Relaxed structures: MgBiO3

Films of MgBiO3 with (11-20) faces were cut to different thicknesses. Each has the bulk's composition, and bare surfaces. Indices refer to the conventional cell of the ordered crystal (R-3). The in-plane lattice was held at the bulk's, and all atoms relaxed.

MgBiO3 (R-3), relaxed in PBEsol:
{"group": "R-3", "cell": {"a": 5.571, "c": 15.107}, "sites": [["Bi", "3a", 0, 0, 0], ["Bi", "3b", 0, 0, 0.5], ["Mg", "6c", 0, 0, 0.198], ["O", "18f", 0.0136, 0.7163, 0.9081]]}

MgBiO3 (R-3), relaxed in r2SCAN+D3(BJ)-ATM:
{"group": "R-3", "cell": {"a": 5.555, "c": 15.004}, "sites": [["Bi", "3a", 0, 0, 0], ["Bi", "3b", 0, 0, 0.5], ["Mg", "6c", 0, 0, 0.1988], ["O", "18f", 0.016, 0.2987, 0.9089]]}

The (11-20) surface of MgBiO3 (R-3), 5.6 Å film, relaxed in HSE06:
20
Lattice="8.1236 0.0294 0 -0.5484 5.9023 0 0 0 18.119" pbc="T T F"
O 0.932 5.137 6.847
O 4.124 1.29 7.039
O 5.438 4.131 7.118
Bi 0.072 3.421 7.249
Mg 5.527 0.082 7.681
Mg 2.494 0.425 7.908
Bi 4.024 3.053 8.045
O 1.978 2.522 8.175
O 7.177 0.763 8.412
O 3.488 5.043 8.783
O -0.249 3.825 9.336
O 4.734 2.232 9.707
O 1.809 0.443 9.944
Bi 7.339 5.845 10.074
Mg 1.294 2.54 10.211
Mg 6.384 2.913 10.438
Bi 3.167 5.447 10.87
O 5.924 4.766 11.001
O 7.788 1.705 11.08
O 2.307 3.731 11.271

The (11-20) surface of MgBiO3 (R-3), 5.6 Å film, relaxed in PBEsol:
20
Lattice="8.1694 0.0012 0 -0.5721 5.9478 0 0 0 18.119" pbc="T T F"
O 0.773 5.209 6.879
O 4.148 1.284 7.007
Bi -0.035 3.446 7.299
O 5.604 4.139 7.283
Mg 5.572 0.085 7.712
Mg 2.467 0.428 7.888
Bi 4.044 3.041 8.075
O 1.97 2.512 8.175
O 7.216 0.867 8.402
O 3.456 5.076 8.688
O -0.229 3.846 9.431
O 4.752 2.108 9.717
O 1.829 0.463 9.944
Bi 7.352 5.882 10.044
Mg 1.332 2.546 10.231
Mg 6.396 2.891 10.407
O 5.792 4.785 10.836
Bi 3.262 5.477 10.82
O 7.82 1.691 11.112
O 2.454 3.713 11.239

The (11-20) surface of MgBiO3 (R-3), 5.6 Å film, relaxed in r2SCAN:
20
Lattice="8.1546 0.015 0 -0.561 5.931 0 0 0 18.119" pbc="T T F"
O 0.871 5.18 6.879
O 4.144 1.293 7.02
O 5.534 4.155 7.203
Bi 0.027 3.435 7.257
Mg 5.556 0.094 7.701
Mg 2.495 0.433 7.908
Bi 4.037 3.062 8.054
O 1.973 2.518 8.175
O 7.205 0.815 8.414
O 3.481 5.081 8.748
O -0.245 3.824 9.371
O 4.747 2.173 9.705
O 1.824 0.456 9.944
Bi 7.353 5.857 10.065
Mg 1.302 2.54 10.211
Mg 6.395 2.894 10.418
O 5.857 4.764 10.916
Bi 3.209 5.469 10.862
O 7.807 1.695 11.099
O 2.364 3.724 11.24

The (11-20) surface of MgBiO3 (R-3), 5.6 Å film, relaxed in r2SCAN+D3(BJ)-ATM:
20
Lattice="8.1338 0.0168 0 -0.5582 5.9151 0 0 0 18.119" pbc="T T F"
O 0.848 5.172 6.887
O 4.135 1.294 7.011
O 5.543 4.145 7.225
Bi 0.009 3.423 7.261
Mg 5.546 0.103 7.706
Mg 2.484 0.433 7.908
Bi 4.027 3.055 8.057
O 1.968 2.512 8.176
O 7.188 0.836 8.42
O 3.473 5.07 8.74
O -0.243 3.811 9.379
O 4.733 2.147 9.699
O 1.82 0.454 9.943
Bi 7.336 5.843 10.062
Mg 1.304 2.533 10.211
Mg 6.375 2.88 10.413
O 5.82 4.753 10.894
Bi 3.22 5.458 10.858
O 7.786 1.688 11.108
O 2.382 3.709 11.232

The (11-20) surface of MgBiO3 (R-3), 8.4 Å film, relaxed in HSE06:
30
Lattice="8.1236 0.0294 0 -0.5484 5.9023 0 0 0 20.9042" pbc="T T F"
O 0.176 5.291 6.859
O 3.49 1.449 7.042
O 5.734 2.949 7.182
Bi -0.184 3.407 7.399
Mg 2.297 0.039 7.751
Mg 5.594 0.977 7.788
Bi 3.836 3.171 8.006
O 3.999 5.225 8.212
O 1.907 3.598 8.553
O 7.105 1.126 9.069
O 7.514 3.978 9.476
O 1.896 0.468 9.644
O 4.632 2.119 9.579
Mg 6.399 2.577 10.425
Bi 0 0 10.452
Bi 4.062 0.015 10.452
Mg 1.176 3.354 10.479
O 2.943 3.812 11.326
O 5.679 5.464 11.26
O 0.062 1.954 11.429
O 0.47 4.805 11.835
O 5.668 2.334 12.352
O 3.576 0.707 12.692
Bi 3.739 2.76 12.898
Mg 1.981 4.955 13.116
Mg 5.278 5.893 13.153
Bi 7.759 2.525 13.505
O 1.841 2.982 13.723
O 4.085 4.483 13.862
O 7.399 0.641 14.046

The (11-20) surface of MgBiO3 (R-3), 8.4 Å film, relaxed in PBEsol:
30
Lattice="8.1694 0.0012 0 -0.5721 5.9478 0 0 0 20.9042" pbc="T T F"
O 0.162 5.324 6.852
O 3.523 1.406 7.051
O 5.762 2.946 7.179
Bi -0.219 3.424 7.394
Mg 5.609 0.969 7.789
Mg 1.769 5.914 7.766
Bi 3.83 3.166 8.017
O 3.957 5.269 8.199
O 1.863 3.631 8.538
O 7.151 1.141 9.045
O 7.539 3.974 9.484
O 4.659 2.101 9.606
O 1.925 0.476 9.654
Mg 6.434 2.57 10.431
Bi 0 0 10.452
Bi 4.085 0.001 10.452
Mg 1.164 3.379 10.473
O 2.939 3.847 11.299
O 5.672 5.473 11.251
O 0.058 1.975 11.42
O 0.446 4.808 11.859
O 5.734 2.318 12.366
O 3.64 0.68 12.705
Bi 3.768 2.783 12.887
Mg 5.829 0.035 13.138
Mg 1.988 4.98 13.115
Bi 7.816 2.525 13.51
O 1.835 3.003 13.725
O 4.074 4.543 13.853
O 7.435 0.625 14.052

The (11-20) surface of MgBiO3 (R-3), 8.4 Å film, relaxed in r2SCAN:
30
Lattice="8.1546 0.015 0 -0.561 5.931 0 0 0 20.9042" pbc="T T F"
O 0.153 5.336 6.876
O 3.501 1.438 7.051
O 5.759 2.954 7.176
Bi -0.198 3.429 7.386
Mg 2.319 0.01 7.766
Mg 5.609 0.985 7.788
Bi 3.838 3.186 8.009
O 3.997 5.268 8.202
O 1.891 3.662 8.55
O 7.118 1.137 9.072
O 7.54 3.974 9.472
O 1.908 0.519 9.645
O 4.652 2.122 9.59
Mg 6.419 2.593 10.432
Bi 0 0 10.452
Bi 4.077 0.008 10.452
Mg 1.175 3.353 10.472
O 2.941 3.824 11.314
O 5.686 5.427 11.259
O 0.054 1.972 11.432
O 0.475 4.809 11.832
O 5.703 2.284 12.355
O 3.597 0.678 12.702
Bi 3.756 2.76 12.895
Mg 1.984 4.961 13.117
Mg 5.274 5.936 13.138
Bi 7.792 2.517 13.519
O 1.835 2.992 13.728
O 4.093 4.508 13.853
O 7.44 0.61 14.028

The (11-20) surface of MgBiO3 (R-3), 8.4 Å film, relaxed in r2SCAN+D3(BJ)-ATM:
30
Lattice="8.1338 0.0168 0 -0.5582 5.9151 0 0 0 20.9042" pbc="T T F"
O 0.127 5.34 6.892
O 3.483 1.437 7.059
O 5.745 2.945 7.174
Bi -0.201 3.424 7.385
Mg 2.299 0.015 7.778
Mg 5.606 0.983 7.789
Bi 3.83 3.182 8.016
O 4.006 5.257 8.21
O 1.887 3.685 8.548
O 7.097 1.145 9.083
O 7.524 3.966 9.468
O 4.639 2.126 9.598
O 1.9 0.553 9.65
Mg 6.4 2.604 10.441
Bi 0 0 10.452
Bi 4.067 0.008 10.452
Mg 1.176 3.327 10.463
O 2.936 3.806 11.306
O 5.676 5.379 11.254
O 0.052 1.966 11.436
O 0.478 4.787 11.821
O 5.688 2.247 12.356
O 3.569 0.675 12.694
Bi 3.746 2.75 12.889
Mg 1.969 4.949 13.115
Mg 5.276 5.917 13.126
Bi 7.776 2.508 13.52
O 1.831 2.987 13.731
O 4.093 4.495 13.845
O 7.449 0.591 14.012

The (11-20) surface of MgBiO3 (R-3), 11.1 Å film, relaxed in HSE06:
40
Lattice="8.1236 0.0294 0 -0.5484 5.9023 0 0 0 23.6895" pbc="T T F"
O 0.186 5.177 6.884
O 3.465 1.341 7.1
O 5.761 2.756 7.178
Mg 5.598 0.777 7.545
Bi -0.174 3.304 7.469
O 3.928 5.073 7.754
Mg 1.827 5.713 7.774
Bi 3.853 3.078 7.974
O 1.92 3.496 8.607
O 6.952 1.018 9.024
O 7.393 3.989 9.515
O 1.863 0.115 9.728
O 4.469 2.293 9.748
Mg 6.34 2.51 10.354
Bi 7.491 5.928 10.45
Bi 4.121 0.139 10.513
Mg 1.301 3.58 10.507
O 0.185 2.013 11.278
O 6.17 0.095 11.442
O 2.918 4.097 11.721
O 0.322 4.771 11.969
O 5.741 2.901 12.247
O 3.603 0.953 12.412
Bi 7.791 2.856 13.177
Bi 3.871 2.97 13.24
Mg 1.938 5.288 13.182
Mg 5.571 0.486 13.336
O 7.442 0.702 13.941
O 1.924 2.851 13.962
O 3.97 4.908 14.174
O 4.959 1.978 14.666
O 1.319 5.372 15.083
Bi 7.51 5.82 15.716
Mg 1.412 3.155 15.916
O 7.435 3.825 15.935
Mg 6.313 2.218 16.145
Bi 3.414 5.564 16.221
O 6.15 0.24 16.512
O 0.323 1.625 16.589
O 3.053 3.691 16.805

The (11-20) surface of MgBiO3 (R-3), 11.1 Å film, relaxed in PBEsol:
40
Lattice="8.1694 0.0012 0 -0.5721 5.9478 0 0 0 23.6895" pbc="T T F"
O 0.167 5.208 6.866
O 3.525 1.255 7.114
O 5.781 2.741 7.145
Bi -0.217 3.319 7.462
Mg 5.629 0.752 7.556
Mg 1.825 5.689 7.777
O 3.932 5.096 7.866
Bi 3.857 3.049 7.98
O 1.881 3.469 8.56
O 7.022 1.039 8.984
O 7.417 3.98 9.521
O 1.91 0.01 9.741
O 4.488 2.283 9.777
Mg 6.378 2.481 10.365
Bi 8.083 0.004 10.455
Bi 4.125 0.11 10.495
Mg 1.276 3.64 10.483
O 0.19 2.04 11.253
O 6.187 0.098 11.429
O 2.915 4.131 11.688
O 0.311 4.791 12.002
O 5.782 2.878 12.261
O 3.608 0.934 12.437
Bi 7.843 2.865 13.194
Bi 3.885 2.971 13.234
Mg 1.95 5.283 13.206
Mg 5.59 0.494 13.324
O 7.48 0.693 13.913
O 1.888 2.964 13.949
O 3.979 4.943 14.168
O 4.946 1.936 14.706
O 1.345 5.453 15.129
Bi 7.539 5.874 15.71
O 7.464 3.827 15.823
Mg 1.402 3.233 15.912
Mg 6.339 2.224 16.134
Bi 3.443 5.603 16.228
O 6.187 0.234 16.545
O 0.274 1.719 16.575
O 3.059 3.714 16.824

The (11-20) surface of MgBiO3 (R-3), 11.1 Å film, relaxed in r2SCAN:
40
Lattice="8.1546 0.015 0 -0.561 5.931 0 0 0 23.6895" pbc="T T F"
O 0.166 5.204 6.891
O 3.493 1.298 7.122
O 5.787 2.738 7.162
Mg 5.63 0.754 7.527
Bi -0.186 3.309 7.458
O 3.94 5.085 7.753
Mg 1.828 5.7 7.779
Bi 3.865 3.069 7.979
O 1.911 3.515 8.596
O 6.969 1.021 9.012
O 7.418 3.979 9.514
O 1.884 0.095 9.73
O 4.478 2.315 9.783
Mg 6.366 2.503 10.357
Bi 4.131 0.13 10.496
Mg 1.292 3.6 10.504
Bi 7.505 5.941 10.454
O 0.182 2.028 11.274
O 6.178 0.085 11.445
O 2.912 4.125 11.707
O 0.324 4.779 11.982
O 5.773 2.903 12.244
O 3.615 0.945 12.416
Bi 7.82 2.858 13.194
Bi 3.885 2.978 13.236
Mg 1.944 5.304 13.186
Mg 5.586 0.485 13.332
O 7.473 0.673 13.907
O 1.913 2.878 13.96
O 3.973 4.94 14.176
O 4.982 1.967 14.678
O 1.325 5.389 15.093
Bi 7.525 5.85 15.711
Mg 1.408 3.204 15.91
O 7.45 3.834 15.936
Mg 6.322 2.234 16.163
Bi 3.422 5.595 16.231
O 6.164 0.25 16.527
O 0.304 1.675 16.568
O 3.07 3.7 16.799

The (11-20) surface of MgBiO3 (R-3), 11.1 Å film, relaxed in r2SCAN+D3(BJ)-ATM:
40
Lattice="8.1338 0.0168 0 -0.5582 5.9151 0 0 0 23.6895" pbc="T T F"
O 0.148 5.202 6.91
O 3.474 1.311 7.121
O 5.778 2.737 7.171
Mg 5.632 0.756 7.527
Bi -0.18 3.3 7.47
O 3.934 5.084 7.749
Mg 1.816 5.701 7.788
Bi 3.858 3.071 7.989
O 1.911 3.531 8.616
O 6.952 1.026 9.019
O 7.404 3.969 9.523
O 1.877 0.148 9.728
O 4.465 2.315 9.793
Mg 6.35 2.498 10.369
Bi 4.121 0.127 10.485
Mg 1.293 3.564 10.52
Bi 7.491 5.928 10.456
O 0.178 2.02 11.288
O 6.163 0.081 11.441
O 2.899 4.112 11.712
O 0.331 4.769 11.978
O 5.758 2.902 12.248
O 3.61 0.946 12.402
Bi 7.801 2.855 13.205
Bi 3.872 2.97 13.234
Mg 1.937 5.317 13.169
Mg 5.571 0.484 13.321
O 7.457 0.668 13.896
O 1.91 2.817 13.962
O 3.959 4.929 14.167
O 4.969 1.957 14.671
O 1.319 5.35 15.074
Bi 7.506 5.827 15.7
Mg 1.414 3.18 15.901
O 7.429 3.814 15.94
Mg 6.29 2.227 16.163
Bi 3.41 5.581 16.22
O 6.143 0.245 16.519
O 0.314 1.655 16.569
O 3.081 3.679 16.78
